Relaxed crystal structures

TaOsSb (F-43m), relaxed in r2SCAN:
{"group": "F-43m", "cell": {"a": 6.193}, "sites": [["Ta", "4a", 0, 0, 0], ["Os", "4c", 0.25, 0.25, 0.25], ["Sb", "4b", 0.5, 0.5, 0.5]]}

NbIrSb (F-43m), relaxed in r2SCAN:
{"group": "F-43m", "cell": {"a": 6.227}, "sites": [["Nb", "4a", 0, 0, 0], ["Ir", "4c", 0.25, 0.25, 0.25], ["Sb", "4b", 0.5, 0.5, 0.5]]}

WReSb (F-43m), relaxed in r2SCAN:
{"group": "F-43m", "cell": {"a": 6.156}, "sites": [["W", "4a", 0, 0, 0], ["Re", "4c", 0.25, 0.25, 0.25], ["Sb", "4b", 0.5, 0.5, 0.5]]}

HfIrSb (F-43m), relaxed in r2SCAN:
{"group": "F-43m", "cell": {"a": 6.299}, "sites": [["Hf", "4a", 0, 0, 0], ["Ir", "4c", 0.25, 0.25, 0.25], ["Sb", "4b", 0.5, 0.5, 0.5]]}
